Relaxed structures: Re(0001) on TiO2(101) (rutile structure)

The metal film is strained to fit the substrate, and the learned potential PET-MAD placed it. DFT then relaxed the substrate's upper half and the film's two nearest planes, with the rest of the film rigid.

The substrate's slab alone (64 O and 32 Ti atoms), relaxed in r2SCAN+rVV10:
96
Lattice="-5.4516 4.5833 0 -10.9033 -9.1667 0 0 0 28.4065" pbc="T T F"
O -9.826 -5.907 5.5
O -12.551 -5.552 5.5
O -7.1 -5.551 5.5
O -9.826 -1.323 5.5
O -4.374 -1.323 5.5
O -7.1 -0.968 5.5
O -1.648 -0.968 5.5
O -4.374 3.26 5.5
Ti -11.277 -6.633 6.308
Ti -14.002 -4.825 6.308
Ti -8.551 -4.825 6.308
Ti -11.277 -2.05 6.308
Ti -5.825 -2.05 6.308
Ti -8.551 -0.242 6.308
Ti -3.099 -0.242 6.308
Ti -5.825 2.534 6.308
O -10.203 -8.261 6.947
O -10.203 -3.677 6.947
O -4.751 -3.677 6.947
O -12.928 -3.198 6.947
O -7.477 -3.198 6.947
O -4.751 0.906 6.947
O -7.477 1.386 6.947
O -2.025 1.386 6.947
O -11.411 -5.957 7.987
O -14.137 -5.501 7.987
O -8.685 -5.501 7.987
O -11.411 -1.374 7.987
O -5.959 -1.374 7.987
O -8.685 -0.917 7.987
O -3.234 -0.917 7.987
O -5.959 3.21 7.987
Ti -13.013 -7.032 8.649
Ti -15.739 -4.426 8.648
Ti -10.287 -4.426 8.648
Ti -13.013 -2.449 8.649
Ti -7.561 -2.449 8.649
Ti -10.287 0.157 8.648
Ti -4.836 0.157 8.648
Ti -7.561 2.135 8.649
O -11.8 -8.27 9.462
O -11.8 -3.686 9.462
O -6.348 -3.686 9.462
O -14.526 -3.189 9.462
O -9.074 -3.189 9.462
O -6.348 0.897 9.462
O -9.074 1.395 9.462
O -3.622 1.395 9.462
O -12.991 -5.986 10.417
O -7.539 -5.986 10.417
O -10.265 -5.472 10.417
O -7.539 -1.403 10.417
O -2.087 -1.403 10.417
O -10.265 -0.889 10.417
O -4.813 -0.889 10.417
O -4.813 3.695 10.417
Ti -9.06 -6.717 11.237
Ti -11.786 -4.74 11.237
Ti -6.335 -4.74 11.237
Ti -9.06 -2.134 11.237
Ti -3.609 -2.134 11.237
Ti -6.335 -0.157 11.237
Ti -0.883 -0.157 11.237
Ti -3.609 2.449 11.237
O -10.66 -7.791 11.9
O -13.385 -3.667 11.9
O -7.934 -3.667 11.9
O -10.66 -3.208 11.9
O -5.208 -3.208 11.9
O -7.934 0.917 11.9
O -2.482 0.917 11.9
O -5.208 1.375 11.9
O -14.595 -5.969 12.939
O -9.143 -5.969 12.939
O -11.869 -5.489 12.939
O -9.143 -1.385 12.939
O -3.691 -1.385 12.939
O -11.869 -0.906 12.939
O -6.417 -0.906 12.939
O -6.417 3.677 12.939
Ti -10.793 -7.117 13.58
Ti -13.519 -4.341 13.58
Ti -8.067 -4.341 13.58
Ti -10.793 -2.533 13.58
Ti -5.341 -2.533 13.58
Ti -8.067 0.242 13.58
Ti -2.616 0.242 13.58
Ti -5.341 2.05 13.58
O -12.245 -7.843 14.387
O -14.971 -3.615 14.387
O -9.519 -3.615 14.387
O -12.245 -3.26 14.387
O -6.793 -3.26 14.387
O -9.519 0.968 14.387
O -4.068 0.968 14.387
O -6.793 1.324 14.387

The strained film alone (60 Re atoms), relaxed in r2SCAN+rVV10:
60
Lattice="-5.4516 4.5833 0 -10.9033 -9.1667 0 0 0 28.4065" pbc="T T F"
Re -9.359 -6.866 16.789
Re -11.903 -5.95 16.789
Re -14.447 -5.033 16.789
Re -7.178 -5.033 16.789
Re -9.722 -4.116 16.789
Re -12.266 -3.2 16.789
Re -4.998 -3.2 16.789
Re -7.542 -2.283 16.789
Re -10.086 -1.366 16.789
Re -2.817 -1.366 16.789
Re -5.361 -0.45 16.789
Re -7.905 0.467 16.789
Re -0.636 0.467 16.789
Re -3.18 1.384 16.789
Re -5.724 2.3 16.789
Re -10.94 -7.187 18.864
Re -13.484 -6.27 18.864
Re -8.759 -5.354 18.864
Re -11.303 -4.437 18.864
Re -13.847 -3.52 18.864
Re -6.578 -3.52 18.864
Re -9.122 -2.604 18.864
Re -11.666 -1.687 18.864
Re -4.398 -1.687 18.864
Re -6.942 -0.77 18.864
Re -9.486 0.146 18.864
Re -2.217 0.146 18.864
Re -4.761 1.063 18.864
Re -7.305 1.98 18.864
Re -5.124 3.813 18.864
Re -9.38 -6.831 21.144
Re -11.924 -5.914 21.144
Re -14.468 -4.998 21.144
Re -7.199 -4.998 21.144
Re -9.743 -4.081 21.144
Re -12.287 -3.164 21.144
Re -5.019 -3.164 21.144
Re -7.563 -2.248 21.144
Re -10.107 -1.331 21.144
Re -2.838 -1.331 21.144
Re -5.382 -0.414 21.144
Re -7.926 0.502 21.144
Re -0.657 0.502 21.144
Re -3.201 1.419 21.144
Re -5.745 2.336 21.144
Re -10.955 -7.137 23.369
Re -13.499 -6.22 23.369
Re -8.774 -5.303 23.369
Re -11.318 -4.387 23.369
Re -13.862 -3.47 23.369
Re -6.593 -3.47 23.369
Re -9.138 -2.553 23.369
Re -11.682 -1.637 23.369
Re -4.413 -1.637 23.369
Re -6.957 -0.72 23.369
Re -9.501 0.197 23.369
Re -2.232 0.197 23.369
Re -4.776 1.113 23.369
Re -7.32 2.03 23.369
Re -5.14 3.863 23.369
